Relaxed structures from a DFT study of F on O's site next to Ga on Hf's site in HfZrO4 (Pc)

They can include metastable forms and reference structures, such as a clean host or a free molecule. Learned potentials proposed many of the starting structures, and made any amorphous part.

A periodic cell (FGaHf23O95Zr24), relaxed in HSE06:
144
Lattice="-5.2703 -10.0914 5.0721 -5.2277 5.0457 -10.1443 5.2845 -5.0457 -10.1443" pbc="T T T"
Zr -0.096 -1.162 -17.731
O -1.365 -4.856 -16.459
O -1.366 0.19 -16.472
O -0.675 -2.178 -15.94
Hf -2.422 -6.216 -15.214
Hf 0.217 -3.851 -15.22
Hf -2.41 -1.173 -15.198
O -3.777 -5.223 -13.959
O -1.143 0.188 -13.951
O -1.162 -4.827 -13.918
O -3.783 -0.162 -13.947
O -4.513 -7.904 -13.41
O -1.866 -7.223 -13.429
O 0.745 -2.857 -13.427
O -4.507 -2.847 -13.438
O -1.901 -2.179 -13.403
Zr -5.389 -6.216 -12.668
Zr -0.128 -6.186 -12.733
Zr 2.491 -3.859 -12.657
Zr -0.131 -1.187 -12.679
Zr -2.748 1.189 -12.666
Zr -2.747 -8.862 -12.646
Zr -2.765 -3.896 -12.606
O -4.163 -5.095 -11.489
O -3.993 -10.216 -11.385
O -1.356 -9.882 -11.378
O 1.187 -5.245 -11.4
O 3.852 -4.875 -11.395
O -4.008 -0.179 -11.399
O -1.379 0.171 -11.4
O -1.506 -5.101 -11.315
O -3.278 -7.78 -10.863
F -0.591 -7.364 -10.938
O -5.955 -7.225 -10.856
O 1.918 -2.87 -10.865
O -0.73 -2.26 -10.909
O -5.953 -2.19 -10.887
O -3.319 2.194 -10.858
O -3.334 -2.839 -10.85
Hf -2.422 -11.26 -10.129
Hf 0.269 -9.043 -10.089
Hf -5.027 -8.867 -10.121
Hf 2.828 -6.238 -10.13
Hf -5.082 -3.873 -10.142
Hf 0.161 -3.9 -10.109
Hf -2.431 -1.176 -10.139
Hf -5.055 1.176 -10.134
Ga -2.542 -6.241 -10.015
O -3.772 -10.246 -8.866
O -1.145 -9.95 -8.852
O -3.787 -5.25 -8.949
O 1.452 -5.235 -8.876
O -6.44 -4.871 -8.867
O 4.083 -4.872 -8.872
O -3.805 -0.182 -8.873
O -6.423 0.17 -8.865
O -1.175 0.185 -8.878
O -1.159 -4.819 -8.805
O -1.873 -7.236 -8.45
O 0.741 -7.917 -8.366
O 0.723 -2.858 -8.35
O -1.909 -12.288 -8.335
O -4.526 -7.911 -8.314
O -7.162 -7.225 -8.333
O 3.367 -7.222 -8.335
O -4.53 -2.889 -8.321
O -7.149 -2.191 -8.339
O -1.911 -2.165 -8.334
O -4.533 2.187 -8.332
Zr -0.142 -11.307 -7.561
Zr -2.738 -8.88 -7.602
Zr 2.504 -8.895 -7.589
Zr -5.393 -6.226 -7.606
Zr -0.149 -6.227 -7.613
Zr -8.024 -3.867 -7.6
Zr -2.751 -3.881 -7.629
Zr 2.489 -3.866 -7.598
Zr -5.381 -1.195 -7.594
Zr -0.142 -1.183 -7.601
Zr -2.768 1.185 -7.605
O -4.023 -5.226 -6.353
O -4.035 -10.284 -6.324
O 1.23 -10.267 -6.334
O -1.409 -9.925 -6.323
O -9.284 -5.226 -6.319
O 1.223 -5.228 -6.33
O -6.653 -4.853 -6.322
O -1.404 -4.871 -6.308
O -4.023 -0.172 -6.328
O -1.408 0.189 -6.328
O -0.721 -12.297 -5.784
O -3.337 -7.895 -5.807
O 1.919 -7.888 -5.814
O -0.733 -7.264 -5.84
O -5.967 -7.232 -5.796
O -3.334 -2.855 -5.794
O 1.91 -2.854 -5.802
O -8.6 -2.84 -5.805
O -5.957 -2.178 -5.785
O -0.713 -2.19 -5.793
O -3.343 2.215 -5.806
Hf -2.464 -11.275 -5.061
Hf -5.07 -8.916 -5.076
Hf 0.191 -8.914 -5.06
Hf -7.698 -6.211 -5.058
Hf -2.444 -6.221 -5.062
Hf -5.064 -3.864 -5.07
Hf 0.183 -3.872 -5.068
Hf -2.442 -1.181 -5.072
Hf 0.189 -13.967 -5.05
O -3.825 -10.264 -3.8
O -1.194 -9.907 -3.8
O -9.067 -5.211 -3.785
O -3.82 -5.213 -3.808
O -6.444 -4.86 -3.794
O -1.186 -4.87 -3.797
O -3.837 -0.182 -3.802
O -1.2 0.176 -3.799
O -1.936 -12.275 -3.264
O -4.55 -7.901 -3.275
O -7.176 -7.217 -3.26
O -1.917 -7.225 -3.271
O -4.548 -2.854 -3.257
O 0.707 -2.861 -3.263
O -1.923 -2.179 -3.262
Zr -2.788 -8.907 -2.526
Zr -5.416 -6.23 -2.538
Zr -0.138 -6.228 -2.535
Zr -2.775 -3.858 -2.528
Zr -0.157 -1.182 -2.525
O -4.069 -10.271 -1.253
O -4.008 -5.27 -1.257
O -1.402 -4.855 -1.254
O -1.482 -9.917 -1.247
O -3.355 -7.907 -0.711
O -5.979 -7.228 -0.723
O -3.352 -2.878 -0.71
O -0.724 -2.193 -0.721
Hf -2.477 -11.271 0.008
Hf -5.096 -8.915 0.008
Hf -2.427 -6.24 -0.002
O -3.842 -10.272 1.277
O -3.813 -5.245 1.274
O -4.565 -7.921 1.814

A periodic cell (FGaHf23O95Zr24), relaxed in DD-r2SCAN (20.5% exact exchange):
144
Lattice="-5.2573 -10.0683 5.0593 -5.2122 5.0342 -10.1186 5.2723 -5.0342 -10.1186" pbc="T T T"
Zr -0.091 -1.159 -17.688
O -1.349 -4.842 -16.418
O -1.349 0.193 -16.431
O -0.666 -2.17 -15.889
Hf -2.411 -6.201 -15.176
Hf 0.22 -3.846 -15.182
Hf -2.4 -1.168 -15.162
O -3.77 -5.219 -13.926
O -1.162 -4.812 -13.885
O -3.776 -0.17 -13.915
O -1.143 0.196 -13.92
O -4.505 -7.898 -13.368
O -1.865 -7.199 -13.389
O -4.497 -2.852 -13.395
O 0.74 -2.862 -13.384
O -1.9 -2.164 -13.362
Zr -0.126 -6.175 -12.699
Zr -0.125 -1.182 -12.65
Zr -2.735 -8.844 -12.616
Zr -5.368 -6.202 -12.636
Zr -2.751 -3.888 -12.575
Zr 2.49 -3.853 -12.627
Zr -2.736 1.184 -12.636
O -4.137 -5.092 -11.454
O -3.971 -10.197 -11.356
O 1.196 -5.238 -11.371
O 3.854 -4.861 -11.367
O -3.986 -0.183 -11.371
O -1.363 0.173 -11.372
O -1.341 -9.855 -11.35
O -1.492 -5.087 -11.284
F -0.591 -7.339 -10.895
O -0.723 -2.253 -10.873
O -3.262 -7.762 -10.827
O -5.933 -7.205 -10.817
O 1.919 -2.868 -10.826
O -3.319 -2.837 -10.81
O -5.931 -2.184 -10.848
O -3.304 2.184 -10.819
Hf -2.413 -11.233 -10.105
Hf 0.268 -9.023 -10.067
Hf -5.009 -8.849 -10.098
Hf 2.822 -6.222 -10.106
Hf -5.065 -3.869 -10.117
Hf 0.162 -3.896 -10.087
Hf -2.421 -1.172 -10.115
Hf -5.039 1.171 -10.11
Ga -2.531 -6.225 -9.992
O -3.778 -5.248 -8.929
O 1.443 -5.231 -8.858
O 4.067 -4.854 -8.853
O -3.8 -0.19 -8.854
O -1.176 0.19 -8.86
O -3.767 -10.231 -8.847
O -1.147 -9.92 -8.833
O -6.427 -4.854 -8.848
O -1.163 -4.807 -8.791
O -6.412 0.177 -8.846
O -1.871 -7.212 -8.427
O -1.908 -12.25 -8.306
O -4.517 -7.904 -8.286
O 0.735 -7.909 -8.338
O -7.148 -7.198 -8.303
O 3.353 -7.196 -8.306
O -4.524 -2.895 -8.29
O 0.715 -2.863 -8.321
O -7.135 -2.175 -8.309
O -1.911 -2.151 -8.305
O -4.527 2.17 -8.303
Zr -2.726 -8.862 -7.584
Zr 2.5 -8.878 -7.572
Zr -5.374 -6.211 -7.59
Zr -0.146 -6.213 -7.596
Zr -7.999 -3.861 -7.583
Zr -2.741 -3.874 -7.611
Zr 2.486 -3.859 -7.581
Zr -5.364 -1.192 -7.576
Zr -0.138 -1.18 -7.583
Zr -2.757 1.18 -7.588
Zr -0.137 -11.28 -7.545
O -4.013 -10.264 -6.309
O 1.237 -10.248 -6.317
O -1.394 -9.899 -6.307
O -9.25 -5.219 -6.304
O -4.002 -5.219 -6.337
O 1.23 -5.22 -6.315
O -1.39 -4.858 -6.294
O -6.624 -4.839 -6.307
O -4.002 -0.176 -6.313
O -1.394 0.192 -6.313
O -0.714 -12.266 -5.758
O -3.323 -7.881 -5.782
O 1.919 -7.873 -5.789
O -5.946 -7.212 -5.771
O -0.727 -7.245 -5.816
O -3.321 -2.853 -5.767
O 1.91 -2.851 -5.777
O -8.572 -2.838 -5.779
O -5.936 -2.17 -5.759
O -0.706 -2.182 -5.768
O -3.328 2.205 -5.781
Hf -5.054 -8.898 -5.065
Hf -2.436 -6.205 -5.051
Hf -5.05 -3.859 -5.058
Hf 0.185 -3.866 -5.057
Hf -2.435 -1.177 -5.06
Hf 0.19 -13.939 -5.04
Hf -2.455 -11.249 -5.05
Hf 0.192 -8.896 -5.049
Hf -7.675 -6.196 -5.047
O -3.819 -10.249 -3.794
O -1.195 -9.879 -3.794
O -9.049 -5.208 -3.779
O -3.816 -5.209 -3.802
O -1.188 -4.853 -3.791
O -6.433 -4.842 -3.788
O -3.831 -0.189 -3.797
O -1.202 0.182 -3.793
O -4.543 -7.894 -3.259
O -1.917 -7.199 -3.254
O -1.936 -12.237 -3.247
O -7.162 -7.192 -3.244
O -4.543 -2.861 -3.238
O 0.7 -2.866 -3.246
O -1.924 -2.164 -3.245
Zr -2.777 -8.889 -2.522
Zr -5.398 -6.214 -2.534
Zr -0.135 -6.213 -2.529
Zr -2.765 -3.852 -2.523
Zr -0.154 -1.179 -2.521
O -4.048 -10.252 -1.251
O -3.99 -5.26 -1.254
O -1.39 -4.842 -1.251
O -1.467 -9.891 -1.244
O -3.342 -7.893 -0.698
O -5.958 -7.208 -0.711
O -3.343 -2.873 -0.698
O -0.719 -2.186 -0.709
Hf -2.469 -11.243 0.006
Hf -5.081 -8.898 0.006
Hf -2.421 -6.225 -0.002
O -3.838 -10.256 1.269
O -3.811 -5.242 1.267
O -4.559 -7.915 1.817

A periodic cell (FGaHf23O95Zr24), relaxed in r2SCAN:
144
Lattice="-5.2808 -10.1022 5.078 -5.2348 5.0511 -10.1561 5.2962 -5.0511 -10.1561" pbc="T T T"
Zr -0.088 -1.163 -17.756
O -1.358 -4.858 -16.475
O -1.357 0.194 -16.488
O -0.668 -2.18 -15.946
Hf -2.42 -6.222 -15.235
Hf 0.223 -3.859 -15.241
Hf -2.409 -1.172 -15.221
O -3.78 -5.238 -13.976
O -3.788 -0.172 -13.967
O -1.143 0.199 -13.971
O -1.161 -4.823 -13.938
O -4.528 -7.927 -13.421
O -1.877 -7.22 -13.438
O -4.521 -2.863 -13.446
O 0.74 -2.874 -13.435
O -1.912 -2.169 -13.412
Zr -2.745 -8.874 -12.665
Zr -5.389 -6.223 -12.686
Zr -0.124 -6.194 -12.749
Zr 2.503 -3.866 -12.676
Zr -0.125 -1.186 -12.7
Zr -2.746 1.188 -12.685
Zr -2.759 -3.9 -12.623
O -4.158 -5.109 -11.493
O -3.991 -10.233 -11.395
O -1.348 -9.889 -11.389
O 1.199 -5.256 -11.41
O 3.868 -4.877 -11.405
O -4.007 -0.184 -11.41
O -1.372 0.174 -11.411
O -1.499 -5.102 -11.327
O -3.278 -7.791 -10.866
F -0.594 -7.365 -10.93
O -5.96 -7.232 -10.855
O 1.928 -2.875 -10.864
O -0.727 -2.264 -10.912
O -5.958 -2.193 -10.888
O -3.319 2.194 -10.857
O -3.334 -2.844 -10.848
Hf -5.088 -3.88 -10.156
Hf -2.431 -1.176 -10.155
Hf -2.422 -11.271 -10.145
Hf 0.273 -9.057 -10.106
Hf -5.03 -8.879 -10.138
Hf 2.836 -6.243 -10.146
Hf 0.166 -3.909 -10.128
Hf -5.06 1.175 -10.15
Ga -2.539 -6.246 -10.031
O -3.794 -5.265 -8.96
O -3.779 -10.269 -8.879
O -1.147 -9.951 -8.865
O 1.455 -5.251 -8.89
O -6.451 -4.867 -8.881
O 4.09 -4.868 -8.886
O -3.812 -0.193 -8.887
O -6.435 0.18 -8.879
O -1.176 0.193 -8.892
O -1.163 -4.822 -8.826
O -1.883 -7.235 -8.451
O 0.735 -7.938 -8.369
O 0.715 -2.875 -8.353
O -1.92 -12.289 -8.338
O -4.54 -7.932 -8.319
O -7.183 -7.22 -8.334
O 3.364 -7.218 -8.338
O -4.547 -2.906 -8.321
O -7.17 -2.18 -8.341
O -1.922 -2.157 -8.336
O -4.55 2.175 -8.334
Zr -0.136 -11.318 -7.574
Zr -2.738 -8.893 -7.614
Zr 2.513 -8.907 -7.602
Zr -5.396 -6.231 -7.62
Zr -0.143 -6.235 -7.626
Zr -8.033 -3.874 -7.614
Zr -2.752 -3.886 -7.641
Zr 2.499 -3.873 -7.611
Zr -5.386 -1.196 -7.606
Zr -0.136 -1.184 -7.613
Zr -2.767 1.184 -7.618
O -4.023 -5.237 -6.357
O -4.036 -10.301 -6.328
O 1.239 -10.282 -6.337
O -1.404 -9.932 -6.326
O -9.293 -5.237 -6.324
O 1.233 -5.238 -6.335
O -6.657 -4.855 -6.328
O -1.399 -4.873 -6.316
O -4.023 -0.177 -6.333
O -1.403 0.193 -6.333
O -0.717 -12.31 -5.778
O -3.338 -7.906 -5.801
O 1.928 -7.897 -5.809
O -0.728 -7.271 -5.833
O -5.972 -7.24 -5.79
O -3.336 -2.86 -5.787
O 1.919 -2.858 -5.797
O -8.61 -2.844 -5.799
O -5.962 -2.18 -5.777
O -0.709 -2.192 -5.787
O -3.343 2.215 -5.8
Hf 0.192 -13.986 -5.061
Hf -2.464 -11.287 -5.07
Hf -5.076 -8.928 -5.086
Hf 0.195 -8.926 -5.069
Hf -7.708 -6.217 -5.069
Hf -2.445 -6.226 -5.073
Hf -5.071 -3.871 -5.08
Hf 0.187 -3.879 -5.078
Hf -2.444 -1.181 -5.081
O -3.831 -10.286 -3.807
O -1.194 -9.91 -3.807
O -9.084 -5.228 -3.793
O -3.828 -5.229 -3.816
O -6.457 -4.856 -3.803
O -1.189 -4.866 -3.806
O -3.842 -0.192 -3.811
O -1.202 0.185 -3.807
O -1.948 -12.276 -3.259
O -4.567 -7.924 -3.271
O -7.198 -7.214 -3.257
O -1.93 -7.22 -3.267
O 0.699 -2.878 -3.259
O -1.936 -2.169 -3.258
O -4.567 -2.873 -3.25
Zr -2.787 -8.918 -2.534
Zr -5.421 -6.236 -2.546
Zr -0.135 -6.233 -2.543
Zr -2.776 -3.865 -2.535
Zr -0.154 -1.183 -2.532
O -4.069 -10.287 -1.252
O -4.009 -5.281 -1.257
O -1.398 -4.857 -1.253
O -1.476 -9.923 -1.245
O -3.356 -7.917 -0.698
O -5.985 -7.236 -0.712
O -3.358 -2.881 -0.699
O -0.722 -2.196 -0.709
Hf -2.48 -11.281 0.004
Hf -5.103 -8.928 0.003
Hf -2.43 -6.246 -0.005
O -3.851 -10.294 1.274
O -3.823 -5.261 1.272
O -4.584 -7.944 1.823
